Relaxed structures from a DFT study of an O vacancy near the interface of amorphous SiO2 on amorphous InGaZnO4

They can include metastable forms and reference structures, such as a clean host or a free molecule. Learned potentials proposed many of the starting structures, and made any amorphous part.

A reaction's end (Ga20H2In20O149Si35Zn20), relaxed in r2SCAN:
246
Lattice="11 0 0 0 11 0 0 0 26.3236" pbc="T T T"
O 6.859 4.626 -0.002
Si 9.391 10.054 0.057
O 10.045 0.487 0.16
O 7.708 10.058 0.173
Zn 0.462 5.864 0.541
O 6.784 2.003 0.571
Zn 9.209 2.07 0.559
O 4.656 3.804 0.617
O 1.515 7.611 0.551
Ga 6.363 0.224 0.737
O 2.12 2.63 0.75
In 5.377 5.895 0.932
O 9.574 6.109 0.965
O 2.767 10.673 1.015
O 6.694 7.504 1.074
O 9.984 9.047 1.206
O 9.127 3.381 1.975
Zn 3.002 3.998 2.015
In 8.605 7.564 1.959
Ga 0.756 8.688 2.041
In 1.869 1.15 2.25
O 1.059 4.849 2.205
Zn 4.017 9.688 2.437
O 5.638 10.789 2.357
Zn 7.644 2.433 2.736
O 4.289 5.529 2.707
O 8.341 0.636 2.816
Ga 10.68 3.717 2.856
O 2.471 8.57 2.963
O 0.572 10.38 3.059
O 5.9 2.94 3.215
O 10.794 7.496 3.178
O 0.307 2.06 3.328
O 3.031 2.673 3.499
O 3.272 0.091 3.634
Zn 7.154 10.257 3.554
O 8.062 8.564 3.696
Ga 5.547 4.631 3.827
Zn 3.638 7.176 3.779
O 7.027 5.728 3.863
Zn 0.822 6.005 3.893
In 4.947 1.288 4.043
In 9.986 0.624 4.203
O 5.075 8.328 4.323
Ga 1.889 10.105 4.363
O 10.377 4.596 4.522
Zn 6.744 7.465 4.9
In 9.82 8.242 4.885
O 2.402 6.246 4.952
O 6.224 10.982 5.15
Ga 2.471 2.24 5.226
In 8.395 4.968 5.33
O 4.805 4.711 5.516
O 1.491 0.718 5.566
O 7.23 3.304 5.656
O 10.322 10.032 5.679
O 2.423 9.149 5.786
O 8.52 6.963 5.927
Zn 4.981 9.403 5.935
O 4.166 1.91 5.961
In 7.835 1.233 6.103
O 0.134 7.072 6.141
O 1.92 3.691 6.314
Ga 3.183 5.104 6.28
Zn 0.085 4.192 6.408
H 0.035 2.106 6.476
Ga 1.816 7.631 6.58
H 10.363 2.328 6.746
Ga 5.687 3.615 6.8
O 6.198 8.037 6.975
O 9.513 4.867 7.292
In 1.946 10.644 7.376
O 6.173 1.875 7.529
O 2.911 6.454 7.478
Ga 9.905 6.781 7.534
O 4.21 10.202 7.523
Zn 9.848 10.227 7.579
Ga 4.546 1.009 7.705
O 6.655 4.969 7.783
O 7.849 10.745 7.817
O 4.096 4.011 7.984
Ga 7.445 8.917 7.986
O 9.217 8.38 8.199
O 8.743 2.247 8.264
Zn 5.674 6.605 8.335
O 1.578 8.746 8.283
O 2.804 1.35 8.383
O 0.21 0.182 8.533
Ga 2.539 3.157 8.598
Ga 8.059 3.97 8.565
O 0.28 6.369 8.824
O 0.704 3.406 8.884
Ga 7.105 1.191 9.129
Zn 10.413 1.826 9.213
In 2.288 7.051 9.45
O 4.419 7.568 9.482
O 5.178 0.631 9.615
Ga 10.817 4.848 9.664
O 6.848 8.86 9.735
In 4.799 9.563 9.729
O 6.845 3.063 9.837
Zn 5.127 3.996 9.93
O 8.974 4.891 9.914
Zn 0.91 9.624 9.996
O 3.358 3.097 10.37
O 6.158 5.762 10.568
O 7.801 0.526 10.723
O 3.264 5.705 10.715
O 2.917 10.098 10.737
In 3.261 1.111 10.928
In 8.419 9.464 10.968
O 10.367 10.221 10.954
O 9.859 2.318 11.226
Ga 7.908 5.716 11.238
O 1.393 8.031 11.181
O 0.507 4.954 11.369
Ga 4.726 6.65 11.361
Zn 2.359 4.256 11.574
In 7.753 2.416 11.704
O 8.887 7.214 11.68
Ga 10.682 0.763 11.941
O 1.35 1.538 11.92
O 4.789 8.417 12.057
O 5.74 2.423 12.309
Zn 10.418 3.8 12.509
O 7.783 4.413 12.547
In 0.253 6.847 12.452
In 2.742 8.92 12.731
O 7.631 9.403 12.911
O 3.628 1.052 13.048
O 4.615 5.611 13.111
Si 5.137 1.463 13.515
O 2.465 4.128 13.508
O 2.254 6.825 13.456
Ga 5.793 9.109 13.527
O 9.954 10.98 13.491
O 5.953 0.059 13.616
Zn 8.532 7.781 13.585
O 10.247 5.446 13.653
O 10.421 8.311 13.738
O 1.387 10.1 13.783
Zn 7.921 0.097 13.87
In 6.067 4.113 13.85
Si 3.17 5.563 13.942
In 1.943 2.028 13.958
O 8.242 2.011 13.958
O 10.843 2.613 13.986
Si 10.867 9.798 14.199
O 6.643 7.646 14.418
O 4.115 9.165 14.507
O 5.157 2.462 14.759
Si 9.501 2.473 14.903
Si 9.788 5.38 15.198
O 8.674 6.564 15.432
O 9.137 3.936 15.507
O 6.414 5.174 15.516
O 3.463 5.602 15.531
Si 7.016 6.622 15.633
O 10.404 9.93 15.765
O 2.086 1.954 15.948
O 9.815 1.487 16.143
O 0.068 5.622 16.136
Si 4.092 9.654 16.067
O 5.402 10.589 16.238
O 7.922 10.785 16.376
O 2.769 10.462 16.491
Si 9.537 10.975 16.638
Si 2.47 0.945 17.118
O 4.43 3.702 17.108
Si 3.611 5.07 17.054
O 6.675 7.279 17.064
O 4.295 8.433 17.09
Si 6.539 0.167 17.201
O 6.326 1.755 17.421
Si 0.607 5.486 17.642
O 2.107 4.878 17.654
Si 5.291 7.45 17.892
O 3.784 1.368 17.991
Si 4.966 2.473 17.977
O 4.443 6.087 18.011
O 1.268 0.844 18.2
O 0.636 6.993 18.244
O 9.877 10.777 18.192
O 10.584 4.576 18.515
O 6.544 10.461 18.653
Si 10.921 0.69 19.05
O 10.135 2.083 19.278
O 5.782 8.045 19.328
O 5.331 2.998 19.476
O 2.659 8.171 19.539
Si 1.244 7.392 19.675
Si 10.337 3.594 19.776
Si 5.943 9.585 19.865
O 4.427 9.983 20.299
O 0.244 0.008 20.471
O 3.098 3.856 20.534
O 1.51 6.037 20.499
O 0.239 8.37 20.482
O 0.619 3.594 20.741
Si 4.689 3.769 20.731
O 9.067 4.074 20.686
Si 3.387 8.865 20.818
O 5.185 5.309 20.868
Si 1.801 4.589 21.126
O 6.831 9.807 21.185
Si 0.648 9.705 21.324
O 4.079 7.682 21.7
O 2.236 9.629 21.659
Si 5.02 6.411 22.042
O 4.998 2.98 22.108
Si 8.821 3.95 22.283
O 6.518 6.91 22.313
O 7.568 2.992 22.593
O 1.927 4.833 22.717
O 10.9 9.735 22.738
Si 6.847 10.336 22.736
O 8.927 7.997 22.776
O 6.135 0.783 22.911
O 10.182 3.444 22.986
O 8.538 5.39 23.012
Si 6.146 2.382 23.068
O 8.425 10.577 23.08
Si 7.854 6.869 23.181
O 4.386 5.652 23.357
Si 9.483 9.4 23.395
O 6.214 9.24 23.711
Si 2.918 5.21 23.927
O 5.817 2.813 24.605
Si 10.597 3.512 24.55
O 2.375 6.526 24.729
O 0.788 2.453 24.8
O 7.568 6.921 24.783
O 2.971 3.873 24.859
O 9.68 9.259 24.988
O 3.036 1.088 25.114
O 10.915 5.01 25.137
O 2.815 9.269 25.155
O 9.183 3.203 25.325
Si 2.271 2.51 25.456
In 6.265 8.533 25.604
In 8.699 5.293 25.652
Si 2.734 7.74 25.759
Si 3.388 10.658 25.839
O 5.025 10.463 25.977
Si 5.974 3.256 26.157
O 4.274 7.441 26.274

A reaction's end (Ga20H2In20O149Si35Zn20), relaxed in r2SCAN:
246
Lattice="11 0 0 0 11 0 0 0 26.3236" pbc="T T T"
O 6.924 4.583 0.001
Si 9.434 10.008 0.059
O 10.074 0.446 0.172
O 7.755 10.008 0.189
Zn 9.236 2.039 0.511
Zn 0.512 5.813 0.542
O 1.559 7.563 0.539
O 6.869 1.95 0.562
O 4.726 3.745 0.627
Ga 6.401 0.181 0.718
O 2.173 2.601 0.73
In 5.42 5.834 0.936
O 9.621 6.071 0.951
O 2.832 10.598 1.01
O 6.717 7.457 1.073
O 10.032 9.001 1.204
O 9.178 3.331 1.934
In 8.638 7.524 1.932
Zn 3.024 3.954 2.023
Ga 0.813 8.615 2.018
In 2.006 1.088 2.208
O 1.103 4.828 2.218
O 5.79 10.772 2.383
Zn 4.262 9.539 2.567
O 4.311 5.468 2.704
Zn 7.741 2.384 2.774
Ga 10.716 3.689 2.823
O 2.551 8.498 2.938
O 8.533 0.657 3.027
O 0.683 10.305 3.019
O 5.985 2.886 3.213
O 10.831 7.471 3.188
O 0.446 2.062 3.269
O 3.136 2.568 3.454
Zn 7.304 10.285 3.605
O 3.411 10.992 3.606
O 8.052 8.515 3.651
Ga 5.567 4.559 3.838
Zn 3.658 7.074 3.784
O 7.017 5.691 3.855
Zn 0.789 5.945 3.96
In 4.983 1.282 4.077
In 10.298 0.565 4.189
O 5.064 8.35 4.273
Ga 2.052 9.96 4.26
O 10.315 4.561 4.469
Zn 6.744 7.445 4.854
In 9.794 8.213 4.864
O 2.38 6.274 4.981
O 6.315 0.005 5.189
Ga 2.397 2.173 5.158
In 8.363 4.933 5.346
O 1.435 0.584 5.416
H 9.169 1.606 5.374
O 4.769 4.689 5.487
O 9.922 10.082 5.635
O 7.14 3.298 5.701
O 2.452 9.104 5.783
O 8.494 6.934 5.901
Zn 4.993 9.393 5.949
O 4.051 1.75 5.96
O 1.817 3.704 6.007
O 0.112 7.158 6.159
In 7.678 1.275 6.315
Zn 10.906 3.804 6.315
Ga 3.109 5.013 6.275
H 10.775 2.219 6.581
Ga 1.845 7.572 6.561
Ga 5.616 3.667 6.863
O 6.155 8.026 6.95
O 9.47 4.829 7.288
In 1.969 10.601 7.313
O 2.968 6.437 7.475
Ga 9.905 6.715 7.527
O 4.202 10.186 7.54
O 6.054 1.933 7.63
Zn 9.806 10.11 7.598
Ga 4.482 0.997 7.75
O 3.915 3.988 7.802
O 6.581 4.986 7.828
O 7.785 10.727 7.864
Ga 7.395 8.871 8.008
Zn 10.559 1.922 8.244
O 8.62 2.23 8.229
Zn 5.487 6.562 8.237
O 9.164 8.315 8.187
O 1.596 8.717 8.284
O 0.213 0.114 8.368
O 2.757 1.325 8.467
Ga 8.005 3.988 8.598
Ga 2.577 3.158 8.714
O 0.261 6.318 8.83
O 0.755 3.407 8.94
Ga 7.062 1.185 9.252
In 2.253 7.016 9.445
O 4.414 7.537 9.515
O 5.16 0.604 9.67
Ga 10.781 4.802 9.701
O 6.841 8.858 9.768
In 4.793 9.535 9.805
O 6.896 3.04 9.917
O 8.932 4.931 9.921
Zn 0.911 9.596 9.974
O 3.41 3.106 10.443
Zn 5.253 3.804 10.572
O 6.118 5.666 10.734
O 7.785 0.529 10.835
O 3.186 5.736 10.79
O 2.893 10.072 10.756
O 10.349 10.261 10.84
In 3.167 1.087 10.93
In 8.418 9.47 10.999
O 1.368 8.034 11.186
Ga 7.899 5.725 11.297
O 9.806 2.461 11.385
O 0.466 4.977 11.402
Ga 4.69 6.648 11.376
Zn 2.298 4.256 11.605
O 8.866 7.239 11.711
Ga 10.612 0.844 11.776
In 7.793 2.442 11.815
O 1.307 1.575 11.904
O 4.781 8.43 12.06
O 5.703 2.536 12.271
In 0.231 6.869 12.459
Zn 10.419 3.843 12.618
O 7.772 4.458 12.646
In 2.717 8.912 12.744
O 7.622 9.426 12.949
O 3.605 1.133 13.034
O 4.581 5.612 13.151
O 9.954 0.039 13.384
O 5.941 0.133 13.541
Si 5.115 1.534 13.482
O 2.417 4.136 13.536
O 2.226 6.843 13.493
Ga 5.787 9.149 13.528
Zn 8.534 7.812 13.624
O 10.229 5.505 13.704
O 10.42 8.381 13.703
Zn 7.926 0.135 13.85
O 1.397 10.164 13.766
In 6.078 4.202 13.946
In 1.879 2.004 13.966
Si 3.131 5.565 13.967
O 8.218 2.036 14.06
O 10.843 2.677 14.119
Si 10.859 9.883 14.132
O 6.629 7.679 14.444
O 4.114 9.2 14.5
O 5.187 2.509 14.74
Si 9.48 2.524 14.99
Si 9.778 5.429 15.249
O 8.678 6.631 15.478
O 9.098 3.999 15.564
O 6.408 5.246 15.618
O 3.444 5.604 15.553
Si 7.02 6.694 15.683
O 10.402 10.025 15.7
O 2.129 1.972 15.951
Si 4.096 9.672 16.067
O 9.778 1.544 16.238
O 0.073 5.649 16.171
O 5.421 10.591 16.222
O 7.933 10.774 16.402
O 2.778 10.48 16.497
Si 9.542 0.001 16.649
Si 2.493 0.965 17.125
O 4.453 3.713 17.123
Si 3.621 5.075 17.071
O 6.685 7.369 17.105
O 4.281 8.45 17.092
Si 6.547 0.169 17.203
O 6.344 1.759 17.406
O 2.122 4.868 17.681
Si 0.626 5.481 17.668
Si 5.28 7.481 17.909
O 3.811 1.374 18
Si 4.993 2.478 17.981
O 4.454 6.104 18.015
O 1.293 0.87 18.209
O 9.924 10.748 18.188
O 0.665 6.982 18.286
O 10.6 4.556 18.52
O 6.526 10.476 18.663
Si 10.95 0.672 19.054
O 10.147 2.054 19.302
O 5.755 8.063 19.355
O 5.379 2.991 19.479
O 2.694 8.171 19.574
Si 1.288 7.373 19.71
Si 10.362 3.571 19.779
Si 5.949 9.599 19.884
O 4.445 10.003 20.355
O 3.137 3.807 20.54
O 1.578 6.013 20.518
O 0.278 8.336 20.528
O 0.287 10.977 20.466
O 0.656 3.574 20.727
Si 4.73 3.754 20.733
O 9.1 4.062 20.691
O 5.194 5.306 20.858
Si 3.419 8.864 20.858
Si 1.845 4.553 21.127
O 6.868 9.797 21.187
Si 0.681 9.688 21.344
O 4.118 7.68 21.732
O 2.262 9.615 21.701
Si 5.054 6.397 22.044
O 5.061 2.977 22.112
Si 8.868 3.923 22.287
O 6.563 6.874 22.305
O 7.629 2.951 22.602
O 1.972 4.782 22.721
O 10.921 9.738 22.749
Si 6.873 10.309 22.743
O 8.964 7.972 22.773
O 6.162 0.757 22.912
O 10.245 3.428 22.968
O 8.581 5.359 23.029
Si 6.197 2.356 23.071
O 8.447 10.55 23.104
Si 7.894 6.841 23.18
O 4.432 5.626 23.356
Si 9.511 9.374 23.402
O 6.241 9.205 23.709
Si 2.968 5.168 23.922
Si 10.661 3.479 24.533
O 5.877 2.776 24.611
O 2.416 6.479 24.724
O 0.849 2.415 24.777
O 3.04 3.829 24.849
O 7.608 6.892 24.782
O 9.719 9.215 24.991
O 3.092 1.038 25.114
O 10.976 4.969 25.136
O 2.873 9.217 25.141
O 9.236 3.169 25.288
Si 2.332 2.468 25.44
In 8.753 5.257 25.631
In 6.294 8.483 25.599
Si 2.784 7.692 25.751
Si 3.437 10.604 25.839
O 5.078 10.412 25.974
Si 6.045 3.21 26.164
O 4.318 7.382 26.27

A reaction's end (Ga20H2In20O149Si35Zn20), relaxed in r2SCAN:
246
Lattice="11 0 0 0 11 0 0 0 26.3236" pbc="T T T"
Si 9.278 10.123 0.101
O 4.718 10.335 0.077
O 7.592 10.01 0.151
O 6.713 1.935 0.404
O 1.514 7.509 0.441
O 9.719 0.584 0.493
Zn 0.451 5.802 0.52
O 4.628 3.771 0.561
Ga 6.261 0.203 0.722
Zn 8.822 2.201 0.656
O 2.178 2.523 0.717
O 2.049 10.443 0.791
In 5.38 5.836 0.908
O 9.558 6.073 0.988
O 6.588 7.537 1.17
O 9.962 9.061 1.159
Ga 0.858 8.774 1.766
In 8.584 7.573 1.935
Zn 3.035 3.895 1.96
O 1.092 4.766 2.131
In 1.925 1.045 2.198
O 9.019 3.334 2.204
O 6.07 10.853 2.501
O 4.331 5.415 2.687
O 2.817 8.407 2.689
Zn 4.715 9.386 2.653
Ga 10.692 3.684 2.847
O 0.027 7.585 3.097
O 0.78 10.237 3.12
O 0.369 2.021 3.217
O 5.996 2.884 3.209
O 3.49 10.939 3.348
O 3.083 2.575 3.472
Zn 7.87 2.604 3.537
Zn 0.959 6.013 3.709
Zn 3.762 7.005 3.73
O 8.18 8.598 3.708
Ga 5.617 4.577 3.796
Zn 7.449 10.36 3.825
In 4.978 1.262 4.034
O 7.056 5.728 3.951
Ga 2.329 9.654 3.983
O 8.604 0.943 4.333
O 5.125 8.309 4.318
In 10.653 0.498 4.455
O 10.429 4.672 4.458
In 9.991 8.216 4.828
O 2.458 6.239 4.931
Zn 6.85 7.493 4.936
Ga 2.49 2.328 5.222
O 6.201 10.933 5.275
In 8.452 5.02 5.407
O 4.841 4.619 5.48
O 1.427 0.881 5.584
O 7.385 3.203 5.597
O 2.397 9.179 5.697
O 10.205 9.998 5.847
O 4.14 1.838 5.941
O 8.619 7.047 5.957
Zn 5.042 9.379 6.008
O 0.208 6.971 6.177
In 7.714 1.158 6.309
H 10.846 2.26 6.324
O 1.952 3.761 6.346
Zn 0.237 4.623 6.29
Ga 3.268 5.128 6.297
H 10.174 2.502 6.551
Ga 1.874 7.652 6.569
Ga 5.714 3.614 6.805
O 6.21 7.989 6.978
O 9.572 4.898 7.307
In 1.909 10.674 7.284
O 3.012 6.512 7.458
O 4.164 10.18 7.539
O 6.116 1.906 7.571
Ga 9.915 6.821 7.578
Ga 4.502 0.991 7.704
O 6.733 4.955 7.693
Zn 9.863 10.139 7.773
O 7.833 10.719 7.882
O 4.126 4.043 7.971
Ga 7.427 8.873 8.026
O 8.713 2.211 8.201
O 1.567 8.76 8.211
O 2.781 1.364 8.367
Zn 5.646 6.557 8.351
O 9.191 8.347 8.355
O 0.239 0.2 8.541
Ga 2.537 3.181 8.559
Ga 8.084 3.953 8.56
O 0.311 6.37 8.835
O 0.71 3.396 8.912
Zn 10.423 1.857 9.146
Ga 7.021 1.183 9.242
In 2.285 7.067 9.439
O 4.408 7.57 9.493
O 5.155 0.633 9.616
Ga 10.819 4.842 9.653
O 6.859 3.067 9.841
O 6.811 8.877 9.762
In 4.769 9.562 9.761
O 8.971 4.886 9.912
Zn 5.121 3.974 9.979
Zn 0.949 9.658 9.988
O 3.354 3.106 10.347
O 6.14 5.764 10.522
O 3.248 5.708 10.705
O 2.889 10.11 10.733
O 7.781 0.529 10.798
In 3.201 1.127 10.91
O 10.353 10.223 10.905
In 8.418 9.436 10.975
O 9.841 2.343 11.204
Ga 7.888 5.721 11.224
O 1.378 8.046 11.165
Ga 4.707 6.658 11.346
O 0.5 4.965 11.363
Zn 2.348 4.26 11.557
In 7.76 2.455 11.743
O 8.871 7.214 11.674
Ga 10.647 0.768 11.89
O 1.313 1.557 11.912
O 4.76 8.425 12.058
O 5.721 2.429 12.287
In 0.217 6.855 12.421
Zn 10.466 3.785 12.507
O 7.715 4.452 12.555
In 2.711 8.919 12.738
O 7.604 9.388 12.913
O 3.604 1.055 13.022
O 4.582 5.622 13.099
O 2.215 6.831 13.443
O 9.929 10.988 13.447
Si 5.113 1.466 13.489
O 2.438 4.131 13.495
Ga 5.763 9.111 13.532
O 5.926 0.061 13.609
O 10.217 5.442 13.634
Zn 8.506 7.771 13.589
O 10.398 8.321 13.71
Zn 7.899 0.106 13.796
O 1.361 10.117 13.78
In 1.922 2.018 13.947
In 6.015 4.13 13.855
Si 3.133 5.571 13.925
O 8.22 2.014 13.954
O 10.825 2.612 14.003
Si 10.835 9.81 14.172
O 6.6 7.638 14.411
O 4.082 9.168 14.514
O 5.125 2.463 14.736
Si 9.475 2.473 14.906
Si 9.755 5.379 15.178
O 8.64 6.565 15.412
O 9.106 3.938 15.503
O 6.38 5.175 15.53
O 3.43 5.623 15.514
Si 6.981 6.624 15.629
O 10.355 9.933 15.733
O 2.088 1.966 15.931
O 9.767 1.48 16.144
O 0.033 5.628 16.117
Si 4.056 9.651 16.077
O 5.374 10.57 16.254
O 7.889 10.757 16.428
O 2.738 10.469 16.505
Si 9.502 10.962 16.636
Si 3.578 5.08 17.033
Si 2.454 0.965 17.111
O 4.38 3.7 17.057
O 6.645 7.296 17.057
O 4.243 8.424 17.099
Si 6.503 0.16 17.222
O 6.301 1.755 17.392
O 2.075 4.91 17.64
Si 0.564 5.483 17.624
Si 4.946 2.49 17.933
Si 5.26 7.447 17.886
O 3.768 1.381 17.988
O 4.431 6.071 17.999
O 1.24 0.909 18.18
O 9.889 10.752 18.179
O 0.549 6.981 18.251
O 10.564 4.538 18.485
O 6.469 10.489 18.696
Si 10.9 0.702 19.029
O 10.057 2.062 19.268
O 5.744 8.04 19.324
O 5.334 3.057 19.41
O 2.581 8.084 19.577
Si 1.128 7.373 19.694
Si 10.324 3.568 19.755
Si 5.861 9.576 19.878
O 4.329 9.937 20.288
O 0.269 0.035 20.444
O 3.113 4.035 20.393
O 0.144 8.402 20.464
Si 4.689 3.843 20.648
O 1.297 6.023 20.556
O 0.647 3.5 20.672
O 9.1 4.109 20.693
Si 3.317 8.806 20.834
O 5.282 5.343 20.854
Si 1.761 4.573 21.067
O 6.709 9.768 21.231
Si 0.595 9.72 21.307
O 4.04 7.641 21.717
O 2.168 9.566 21.681
O 4.915 3.005 22.013
Si 5.017 6.396 22.054
Si 8.797 3.972 22.277
O 6.473 6.967 22.418
O 7.496 3.059 22.523
O 1.922 4.7 22.662
O 10.818 9.818 22.699
O 6.054 0.838 22.836
Si 6.735 10.372 22.754
O 8.89 8.054 22.86
Si 6.071 2.435 22.981
O 10.12 3.403 23.009
O 8.533 5.422 23.017
O 8.317 10.62 23.064
Si 7.843 6.893 23.229
O 4.373 5.556 23.312
Si 9.422 9.5 23.401
O 6.068 9.382 23.82
Si 2.915 5.065 23.866
O 5.739 2.878 24.508
Si 10.545 3.44 24.577
O 2.342 6.369 24.66
O 0.723 2.363 24.826
O 2.954 3.715 24.778
O 7.565 6.942 24.837
O 2.822 9.113 25.045
O 9.691 9.497 24.987
O 2.968 0.935 25.111
O 10.886 4.944 25.134
Si 2.237 2.386 25.422
O 9.126 3.18 25.356
In 8.696 5.285 25.645
In 6.162 8.48 25.626
Si 2.737 7.591 25.651
Si 3.124 10.492 25.887
Si 5.928 3.236 26.074
O 4.285 7.288 26.13
O 6.849 4.584 26.276

A reaction's end (Ga20H2In20O149Si35Zn20), relaxed in r2SCAN:
246
Lattice="11 0 0 0 11 0 0 0 26.3236" pbc="T T T"
Si 9.308 10.086 0.103
O 7.616 9.982 0.191
O 9.776 0.557 0.408
O 6.725 1.906 0.429
O 1.538 7.488 0.517
Zn 8.872 2.155 0.638
O 4.635 3.757 0.577
Zn 0.453 5.78 0.567
Ga 6.258 0.17 0.709
O 2.16 2.524 0.74
O 2.132 10.459 0.833
In 5.385 5.805 0.913
O 9.554 6.052 0.956
O 6.63 7.469 1.134
O 9.985 9.045 1.181
In 8.614 7.554 1.89
Ga 0.896 8.717 1.899
Zn 3.012 3.888 2.002
O 9.046 3.346 2.141
In 1.882 1.036 2.215
O 1.075 4.751 2.191
O 5.946 10.779 2.457
O 4.323 5.427 2.693
Zn 4.546 9.399 2.716
O 2.694 8.48 2.846
Ga 10.685 3.651 2.869
O 5.944 2.865 3.144
O 10.964 7.475 3.087
O 0.695 10.243 3.133
O 0.376 2.013 3.303
Zn 7.823 2.551 3.381
O 3.46 10.96 3.383
O 3.078 2.559 3.483
Zn 3.686 7.022 3.742
O 8.136 8.505 3.662
Zn 7.395 10.257 3.682
O 8.514 0.81 3.824
Ga 5.593 4.541 3.797
O 7.054 5.65 3.928
Zn 0.859 5.931 3.882
In 5 1.233 4.018
Ga 2.194 9.867 4.173
O 5.133 8.254 4.293
In 10.504 0.546 4.517
O 10.41 4.562 4.519
In 9.944 8.142 4.787
O 2.454 6.175 4.934
Zn 6.838 7.412 4.906
Ga 2.522 2.208 5.233
O 6.231 10.87 5.218
O 1.603 0.597 5.413
In 8.426 4.938 5.433
O 7.347 3.142 5.49
O 4.848 4.592 5.483
O 2.586 9.062 5.729
O 10.284 9.875 5.747
O 4.207 1.789 5.932
O 8.601 6.955 5.891
Zn 5.039 9.313 5.995
H 9.511 1.176 6.103
O 0.211 7.044 6.125
In 7.743 1.086 6.191
O 2.031 3.649 6.335
Zn 0.04 3.869 6.349
Ga 3.248 5.063 6.272
H 10.943 2.284 6.572
Ga 1.893 7.579 6.566
Ga 5.739 3.563 6.787
O 6.233 7.953 6.976
O 9.571 4.829 7.302
In 2.039 10.574 7.285
O 6.204 1.865 7.527
O 3.023 6.428 7.459
Ga 9.997 6.718 7.526
O 4.243 10.16 7.548
O 6.768 4.925 7.637
Ga 4.588 0.969 7.739
Zn 9.888 10.056 7.656
O 7.871 10.663 7.867
O 4.195 3.986 7.985
Ga 7.463 8.832 8.025
Zn 10.612 1.904 8.248
O 9.224 8.263 8.244
O 1.616 8.695 8.222
O 2.83 1.336 8.326
O 8.707 2.222 8.327
O 0.304 0.112 8.368
Zn 5.67 6.532 8.366
Ga 2.589 3.155 8.536
Ga 8.09 3.96 8.602
O 0.334 6.306 8.833
O 0.784 3.398 8.931
Ga 7.159 1.197 9.212
In 2.296 7.024 9.436
O 4.412 7.581 9.485
O 5.235 0.623 9.6
Ga 10.825 4.791 9.695
O 6.836 3.091 9.843
O 6.861 8.84 9.768
In 4.825 9.564 9.793
O 8.974 4.946 9.909
Zn 5.109 3.964 9.983
Zn 0.956 9.639 9.957
O 3.352 3.085 10.341
O 6.155 5.804 10.471
O 3.285 5.674 10.685
O 2.906 10.118 10.707
O 7.806 0.556 10.834
O 10.358 10.287 10.791
In 3.168 1.127 10.921
In 8.44 9.478 10.981
Ga 7.89 5.769 11.221
O 1.394 8.051 11.15
Ga 4.718 6.666 11.335
O 9.765 2.503 11.383
O 0.512 4.989 11.391
Zn 2.343 4.241 11.55
Ga 10.576 0.879 11.736
O 8.883 7.256 11.673
In 7.726 2.525 11.754
O 1.284 1.59 11.884
O 4.768 8.447 12.043
O 5.697 2.469 12.291
In 0.212 6.883 12.413
Zn 10.47 3.839 12.601
O 7.651 4.536 12.568
In 2.71 8.934 12.735
O 7.606 9.419 12.906
O 3.588 1.08 13.021
O 4.576 5.653 13.092
O 9.935 0.045 13.334
O 2.209 6.849 13.437
Si 5.097 1.498 13.489
O 2.438 4.138 13.485
Ga 5.767 9.149 13.528
O 5.919 0.094 13.589
Zn 8.514 7.81 13.597
Zn 7.91 0.17 13.713
O 10.199 5.504 13.66
O 10.404 8.387 13.661
O 1.372 10.171 13.751
In 1.872 1.996 13.94
In 5.999 4.165 13.884
Si 3.123 5.581 13.913
O 8.198 2.056 14.004
O 10.835 2.673 14.113
Si 10.828 9.89 14.098
O 6.599 7.679 14.41
O 4.078 9.19 14.503
O 5.118 2.485 14.743
Si 9.451 2.519 14.954
Si 9.737 5.424 15.204
O 8.635 6.624 15.432
O 9.065 3.994 15.525
O 6.367 5.227 15.547
O 3.424 5.621 15.504
Si 6.973 6.675 15.637
O 10.337 10.021 15.656
O 2.108 1.978 15.923
O 0.019 5.65 16.143
Si 4.047 9.665 16.07
O 9.717 1.531 16.203
O 5.371 10.576 16.253
O 2.73 10.482 16.499
O 7.884 10.747 16.46
Si 9.491 10.99 16.63
Si 3.578 5.084 17.025
Si 2.458 0.979 17.107
O 4.391 3.712 17.067
O 6.631 7.347 17.062
O 4.218 8.436 17.092
Si 6.497 0.163 17.229
O 6.304 1.76 17.395
O 2.077 4.904 17.636
Si 0.566 5.477 17.64
Si 4.95 2.494 17.937
Si 5.238 7.468 17.884
O 3.773 1.386 17.987
O 4.422 6.085 17.99
O 1.251 0.93 18.186
O 9.923 10.733 18.157
O 0.557 6.97 18.28
O 10.573 4.523 18.5
O 6.442 10.502 18.709
Si 10.912 0.688 19.024
O 10.06 2.041 19.286
O 5.712 8.052 19.331
O 5.335 3.049 19.422
O 2.586 8.088 19.601
Si 1.141 7.359 19.719
Si 10.323 3.55 19.766
Si 5.848 9.583 19.89
O 4.325 9.948 20.329
O 0.277 0.007 20.436
O 3.102 3.975 20.428
O 0.15 8.373 20.498
O 1.332 6.007 20.572
O 0.635 3.493 20.699
Si 4.683 3.818 20.666
O 9.092 4.086 20.702
O 5.241 5.332 20.863
Si 3.317 8.808 20.863
Si 1.762 4.551 21.094
O 6.715 9.76 21.236
Si 0.595 9.706 21.322
O 4.039 7.642 21.746
O 2.164 9.56 21.712
O 4.938 2.991 22.034
Si 5.005 6.386 22.066
Si 8.806 3.946 22.288
O 6.477 6.934 22.404
O 7.516 3.023 22.552
O 1.921 4.698 22.69
O 10.811 9.811 22.711
O 8.89 8.026 22.845
Si 6.74 10.347 22.764
O 6.056 0.811 22.864
Si 6.085 2.409 23.004
O 10.141 3.397 23.013
O 8.535 5.394 23.035
O 8.318 10.594 23.09
Si 7.841 6.87 23.222
O 4.37 5.558 23.339
Si 9.42 9.465 23.409
O 6.083 9.335 23.817
Si 2.913 5.064 23.896
O 5.749 2.85 24.532
Si 10.559 3.423 24.583
O 2.346 6.361 24.709
O 0.733 2.345 24.833
O 2.957 3.714 24.807
O 7.558 6.917 24.829
O 9.676 9.413 24.996
O 2.982 0.939 25.125
O 2.8 9.1 25.077
O 10.902 4.918 25.164
O 9.128 3.157 25.34
Si 2.24 2.381 25.443
In 8.695 5.255 25.622
In 6.173 8.46 25.633
Si 2.733 7.586 25.7
Si 3.147 10.49 25.888
Si 5.939 3.209 26.098
O 4.285 7.29 26.184
O 6.861 4.554 26.299
O 4.759 10.309 26.313
